Relaxed point defects in NiCoBeSi (F-43m)

Each is one defect in a periodic cell, named by the atoms that it adds and removes. Nearby atoms may have rearranged, and its site needn't be the most stable one. Unless it was free, the lattice is the bulk crystal's, which may come from another functional.

One interstitial H atom (Be8Co8HNi8Si8, net moment 10.1 μB), relaxed in r2SCAN with the lattice free:
33
Lattice="-5.3868 5.3868 0.0056 0.0056 -5.3757 5.4293 5.37 5.37 0.0001" pbc="T T T"
Si -0.009 2.693 0.012
Co -1.395 1.323 1.339
Ni 1.334 1.351 1.339
Co -4.049 4.047 1.342
Ni -1.355 4.039 1.34
Ni 4.019 4.035 1.326
Co 1.362 4.08 1.339
Co -1.362 6.734 1.342
Ni 1.315 6.739 1.346
H 2.453 5.601 1.456
Si -0.017 0.006 2.693
Si -2.705 2.71 2.708
Be -0.006 2.69 2.664
Si 2.678 2.701 2.693
Be -2.704 5.388 2.685
Si -0.026 5.389 2.708
Be -0.025 8.079 2.687
Be -2.67 -0.016 2.942
Ni 1.317 -1.351 4.039
Co 1.324 1.36 4.039
Ni 4.035 1.367 4.039
Co -1.333 4.017 4.029
Co -1.334 -1.352 4.075
Co -4.057 1.371 4.076
Ni -1.348 1.365 4.064
Ni 1.32 4.033 4.064
Si 2.707 -0.023 5.212
Be 2.684 -2.678 5.412
Si -2.698 0.013 5.423
Be -0.016 0.013 5.405
Be 5.363 0 5.412
Si -0.015 2.699 5.42
Be 2.672 2.701 5.405
